Relaxed crystal structures

BaLaI4 (C2/c), relaxed in r2SCAN:
{"group": "C2/c", "cell": {"a": 10.489, "b": 15.286, "c": 7.518, "beta": 122.74}, "sites": [["Ba", "4e", 0, 0.1353, 0.25], ["La", "4e", 0, 0.4998, 0.25], ["I", "8f", 0.1166, 0.3254, 0.586], ["I", "8f", 0.2024, 0.0624, 0.7764]]}

K2BaI4 (I-42d), relaxed in r2SCAN:
{"group": "I-42d", "cell": {"a": 10.614, "c": 10.587}, "sites": [["Ba", "4a", 0, 0, 0], ["K", "8d", 0.6172, 0.25, 0.125], ["I", "16e", 0.0653, 0.8189, 0.3014]]}

K2BaI4 (Fd-3m), relaxed in r2SCAN:
{"group": "Fd-3m", "origin": 2, "cell": {"a": 14.55}, "sites": [["Ba", "8a", 0.125, 0.125, 0.125], ["K", "16d", 0.5, 0.5, 0.5], ["I", "32e", 0.2572, 0.2572, 0.2572]]}

Cs3BaI5 (R-3c), relaxed in r2SCAN:
{"group": "R-3c", "cell": {"a": 12.362, "c": 23.09}, "sites": [["Ba", "6a", 0, 0, 0.25], ["Cs", "18e", 0.3967, 0, 0.25], ["I", "18e", 0.7275, 0, 0.25], ["I", "12c", 0, 0, 0.1032]]}

Rb3BaI5 (P63/mmc), relaxed in r2SCAN:
{"group": "P6_3/mmc", "cell": {"a": 12.853, "c": 7.439}, "sites": [["Rb", "6h", 0.8591, 0.7182, 0.25], ["Ba", "2c", "1/3", "2/3", 0.25], ["I", "2a", 0, 0, 0], ["I", "2d", "1/3", "2/3", 0.75], ["I", "6h", 0.1843, 0.3686, 0.25]]}

K4BaI5 (P4/nmm), relaxed in r2SCAN:
{"group": "P4/nmm", "origin": 2, "cell": {"a": 4.979, "c": 36.131}, "sites": [["Ba", "2c", 0.25, 0.25, 0.0397], ["I", "2c", 0.75, 0.75, 0.0656], ["I", "2c", 0.25, 0.25, 0.1518], ["K", "2c", 0.75, 0.75, 0.1592], ["K", "2c", 0.25, 0.25, 0.2527], ["I", "2c", 0.75, 0.75, 0.2555], ["I", "2c", 0.25, 0.25, 0.352], ["K", "2c", 0.75, 0.75, 0.3531], ["K", "2c", 0.25, 0.25, 0.4506], ["I", "2c", 0.75, 0.75, 0.4511]]}

Na4BaI5 (P4/nmm), relaxed in r2SCAN:
{"group": "P4/nmm", "origin": 2, "cell": {"a": 4.641, "c": 34.083}, "sites": [["Ba", "2c", 0.25, 0.25, 0.0457], ["I", "2c", 0.75, 0.75, 0.0812], ["I", "2c", 0.25, 0.25, 0.1681], ["Na", "2c", 0.75, 0.75, 0.1737], ["Na", "2c", 0.25, 0.25, 0.2633], ["I", "2c", 0.75, 0.75, 0.2655], ["I", "2c", 0.25, 0.25, 0.3585], ["Na", "2c", 0.75, 0.75, 0.3593], ["Na", "2c", 0.25, 0.25, 0.4527], ["I", "2c", 0.75, 0.75, 0.4531]]}

Ba2Sr5I12 (P-3m1), relaxed in r2SCAN:
{"group": "P-3m1", "cell": {"a": 4.837, "c": 47.592}, "sites": [["Ba", "2d", "1/3", "2/3", 0.042], ["I", "2c", 0, 0, 0.0842], ["I", "2d", "1/3", "2/3", 0.1602], ["Sr", "2c", 0, 0, 0.1975], ["I", "2d", "2/3", "1/3", 0.2348], ["I", "2d", "1/3", "2/3", 0.3114], ["Sr", "2c", 0, 0, 0.3487], ["I", "2d", "2/3", "1/3", 0.3861], ["I", "2d", "1/3", "2/3", 0.4627], ["Sr", "1b", 0, 0, 0.5]]}

Li4BaI5 (P4/nmm), relaxed in r2SCAN:
{"group": "P4/nmm", "origin": 2, "cell": {"a": 4.43, "c": 32.524}, "sites": [["Ba", "2c", 0.25, 0.25, 0.0504], ["I", "2c", 0.75, 0.75, 0.0953], ["I", "2c", 0.25, 0.25, 0.1838], ["Li", "2c", 0.75, 0.75, 0.1887], ["Li", "2c", 0.25, 0.25, 0.2735], ["I", "2c", 0.75, 0.75, 0.2757], ["I", "2c", 0.25, 0.25, 0.3649], ["Li", "2c", 0.75, 0.75, 0.3657], ["Li", "2c", 0.25, 0.25, 0.4547], ["I", "2c", 0.75, 0.75, 0.4551]]}
